Relaxed structures: P6/mmm YSi2(10-11) on Pnma NiSi(001)

5 cells of YSi2(10-11) on 6 of NiSi(001), with [10-1-2] along [100]; the film is strained by −1.8% and −3.8% in the plane and +2.9% along its normal. The learned potential PET-MAD placed the film on the substrate, for up to three pairs of terminations. DFT then relaxed up to 6 Å on each side of the interface, with the rest of the substrate held and the rest of the film rigid, and the same atoms of each slab alone.

The interface (60 Ni, 110 Si and 25 Y atoms), relaxed in r2SCAN+rVV10:
195
Lattice="0 10.218 0 -9.9855 -5.109 0 0 0 40.32" pbc="T T F"
Si -7.488 0.936 7.098
Si -4.159 0.936 7.098
Si -0.831 0.936 7.098
Si -7.488 6.045 7.098
Si -4.159 6.045 7.098
Si -0.831 6.045 7.098
Ni -9.154 -2.687 7.515
Ni -5.825 -2.687 7.515
Ni -9.154 2.422 7.515
Ni -5.825 2.422 7.515
Ni -2.497 2.421 7.515
Ni -2.497 7.53 7.515
Ni -9.153 -0.087 8.178
Ni -5.824 -0.087 8.178
Ni -2.496 -0.087 8.178
Ni -9.153 5.022 8.178
Ni -5.824 5.022 8.178
Ni -2.496 5.022 8.178
Si -7.489 -1.646 8.653
Si -4.161 -1.646 8.653
Si -7.489 3.463 8.653
Si -4.161 3.463 8.653
Si -0.832 3.463 8.653
Si -0.832 8.572 8.653
Si -9.153 -3.497 9.67
Si -9.153 1.612 9.67
Si -5.825 1.612 9.67
Si -2.496 1.612 9.67
Si -5.825 6.721 9.67
Si -2.496 6.721 9.67
Ni -7.489 0.024 10.225
Ni -4.161 0.024 10.225
Ni -0.832 0.024 10.225
Ni -7.489 5.133 10.225
Ni -4.161 5.133 10.225
Ni -0.832 5.133 10.225
Ni -7.489 -2.51 10.886
Ni -7.489 2.599 10.886
Ni -4.161 2.599 10.886
Ni -0.832 2.599 10.886
Ni -4.161 7.708 10.886
Ni -0.832 7.708 10.886
Si -9.153 -0.916 11.482
Si -5.824 -0.916 11.482
Si -2.496 -0.916 11.482
Si -9.153 4.193 11.482
Si -5.824 4.193 11.482
Si -2.496 4.193 11.482
Si -7.489 0.914 12.397
Si -4.161 0.914 12.397
Si -0.832 0.914 12.397
Si -7.489 6.023 12.397
Si -4.161 6.023 12.397
Si -0.832 6.023 12.397
Ni -9.153 -2.595 12.986
Ni -5.825 -2.595 12.986
Ni -9.153 2.513 12.986
Ni -5.825 2.513 12.986
Ni -2.496 2.513 12.986
Ni -2.496 7.622 12.986
Ni -9.153 -0.041 13.668
Ni -5.825 -0.041 13.668
Ni -2.496 -0.041 13.668
Ni -9.153 5.068 13.668
Ni -5.825 5.068 13.668
Ni -2.496 5.068 13.668
Si -7.489 -1.64 14.257
Si -4.161 -1.64 14.257
Si -7.489 3.469 14.257
Si -4.161 3.469 14.257
Si -0.832 3.469 14.257
Si -0.832 8.578 14.257
Si -9.137 -3.47 15.181
Si -9.178 1.642 15.181
Si -5.825 1.638 15.194
Si -2.502 1.637 15.193
Si -5.822 6.748 15.184
Si -2.504 6.751 15.183
Ni -7.5 0.035 15.749
Ni -0.828 0.035 15.748
Ni -4.166 0.024 15.803
Ni -7.483 5.148 15.792
Ni -0.835 5.147 15.796
Ni -4.16 5.15 15.783
Ni -7.522 2.605 16.417
Ni -4.161 2.561 16.44
Ni -0.806 2.604 16.418
Ni -7.466 -2.533 16.456
Ni -4.163 7.705 16.46
Ni -0.864 7.686 16.459
Si -5.826 4.191 17.041
Si -2.496 4.194 17.045
Si -9.148 -0.922 17.059
Si -5.837 -0.932 17.061
Si -2.496 -0.93 17.061
Si -9.162 4.189 17.05
Si -7.52 0.931 17.914
Si -0.802 0.921 17.912
Si -7.453 6.044 18.04
Si -4.158 5.996 17.977
Si -0.866 6.043 18.046
Si -4.165 0.947 18.122
Ni -2.439 2.506 18.447
Ni -5.882 2.507 18.451
Ni -9.141 -2.61 18.559
Ni -5.701 -2.615 18.647
Ni -9.183 2.507 18.563
Ni -2.618 7.607 18.652
Ni -5.974 -0.072 19.156
Ni -2.359 -0.066 19.157
Ni -9.108 -0.028 19.241
Ni -9.185 5.072 19.229
Ni -5.76 5.022 19.313
Ni -2.564 5.026 19.321
Si -4.158 3.294 19.672
Si -7.453 3.535 19.742
Si -0.872 3.539 19.733
Si -7.482 -1.628 19.83
Si -0.841 8.612 19.849
Si -4.164 -1.181 19.929
Si -9.857 -3.461 20.789
Si -8.52 1.68 20.795
Si -6.02 6.75 20.844
Si -2.343 6.761 20.852
Si -4.176 1.969 21.641
Si -7.941 -2.505 22.095
Y -6.166 -0.148 22.113
Y -2.193 -0.148 22.128
Si -0.425 7.718 22.111
Si -4.183 7.761 22.104
Y -4.178 4.839 22.193
Y -8.146 4.872 22.17
Y -0.22 4.875 22.169
Si -6.35 2.667 22.425
Si -1.998 2.661 22.426
Si -8.153 -1.048 24.091
Si -4.183 -1.037 24.14
Si -0.204 9.182 24.11
Si -6.186 4.147 24.267
Si -2.167 4.15 24.265
Y -6.202 -3.115 24.743
Y -2.166 7.103 24.736
Y -8.158 1.997 24.794
Y -4.179 2.01 24.801
Y -0.206 1.999 24.806
Si -6.178 -0.214 25.144
Si -2.194 -0.214 25.143
Si -8.23 4.908 25.155
Si -4.18 4.928 25.168
Si -0.129 4.904 25.154
Si -8.182 -3.794 26.933
Si -6.185 1.315 26.933
Si -2.191 1.315 26.933
Si -4.188 6.424 26.933
Si -0.193 6.424 26.933
Y -8.182 -0.864 27.395
Y -4.188 -0.864 27.395
Y -6.185 4.245 27.395
Y -2.191 4.245 27.395
Y -0.193 9.354 27.395
Si -6.185 -3.043 27.858
Si -8.182 2.066 27.858
Si -4.188 2.066 27.858
Si -0.193 2.066 27.858
Si -2.191 7.175 27.858
Si -6.183 -1.5 29.606
Si -8.18 3.609 29.606
Si -4.186 3.609 29.606
Si -0.191 3.609 29.606
Si -2.188 8.718 29.606
Y -8.18 -3.674 30.063
Y -6.183 1.435 30.063
Y -2.189 1.435 30.063
Y -4.186 6.544 30.063
Y -0.192 6.544 30.063
Si -8.182 -0.699 30.484
Si -4.188 -0.699 30.484
Si -6.185 4.41 30.484
Si -2.19 4.41 30.484
Si -0.193 9.519 30.484
Si -8.18 0.63 32.439
Si -4.186 0.63 32.439
Si -0.191 0.63 32.439
Si -6.183 5.739 32.439
Si -2.188 5.739 32.439
Y -6.188 -1.538 32.563
Y -8.185 3.571 32.563
Y -4.191 3.571 32.563
Y -0.197 3.571 32.563
Y -2.194 8.68 32.563
Si -8.181 -3.634 33.343
Si -6.184 1.475 33.343
Si -2.19 1.475 33.343
Si -4.187 6.584 33.343
Si -0.193 6.584 33.343

The strained slab of P6/mmm YSi2(10-11) alone (50 Si and 25 Y atoms), relaxed in r2SCAN+rVV10:
75
Lattice="0 10.218 0 -9.9855 -5.109 0 0 0 25.6" pbc="T T F"
Si -8.2 1.857 6.87
Si -4.206 1.857 6.87
Si -0.212 1.857 6.87
Si -6.203 6.966 6.87
Si -2.209 6.966 6.87
Y -6.197 -0.206 7.633
Y -2.203 -0.206 7.633
Y -8.194 4.903 7.633
Y -4.2 4.903 7.633
Y -0.206 4.903 7.633
Si -8.201 -2.338 7.684
Si -6.204 2.77 7.684
Si -2.21 2.771 7.684
Si -4.207 7.88 7.684
Si -0.213 7.88 7.684
Si -8.203 -1.038 9.692
Si -4.208 -1.038 9.692
Si -6.205 4.071 9.692
Si -2.211 4.071 9.692
Si -0.214 9.18 9.692
Y -6.199 -3.159 10.141
Y -8.197 1.95 10.141
Y -4.202 1.95 10.141
Y -0.208 1.95 10.141
Y -2.205 7.059 10.141
Si -6.204 -0.207 10.561
Si -2.209 -0.207 10.561
Si -8.201 4.902 10.561
Si -4.206 4.902 10.561
Si -0.212 4.902 10.561
Si -8.194 -3.81 12.338
Si -6.197 1.299 12.338
Si -2.203 1.299 12.338
Si -4.2 6.408 12.338
Si -0.205 6.408 12.338
Y -8.194 -0.88 12.8
Y -4.2 -0.88 12.8
Y -6.197 4.229 12.8
Y -2.203 4.229 12.8
Y -0.205 9.338 12.8
Si -6.197 -3.059 13.263
Si -8.194 2.05 13.263
Si -4.2 2.05 13.263
Si -0.205 2.05 13.263
Si -2.203 7.159 13.263
Si -6.195 -1.516 15.01
Si -8.192 3.593 15.01
Si -4.198 3.593 15.01
Si -0.203 3.593 15.01
Si -2.2 8.702 15.01
Y -8.192 -3.69 15.468
Y -6.195 1.419 15.468
Y -2.201 1.419 15.468
Y -4.198 6.528 15.468
Y -0.204 6.528 15.468
Si -8.194 -0.715 15.888
Si -4.2 -0.715 15.888
Si -6.197 4.394 15.888
Si -2.202 4.393 15.888
Si -0.205 9.502 15.888
Si -8.192 0.614 17.843
Si -4.198 0.614 17.843
Si -0.203 0.614 17.843
Si -6.195 5.723 17.843
Si -2.2 5.723 17.843
Y -6.2 -1.554 17.968
Y -8.197 3.554 17.968
Y -4.203 3.555 17.968
Y -0.209 3.555 17.968
Y -2.206 8.664 17.968
Si -8.193 -3.65 18.747
Si -6.196 1.459 18.747
Si -2.202 1.459 18.747
Si -4.199 6.568 18.747
Si -0.205 6.568 18.747
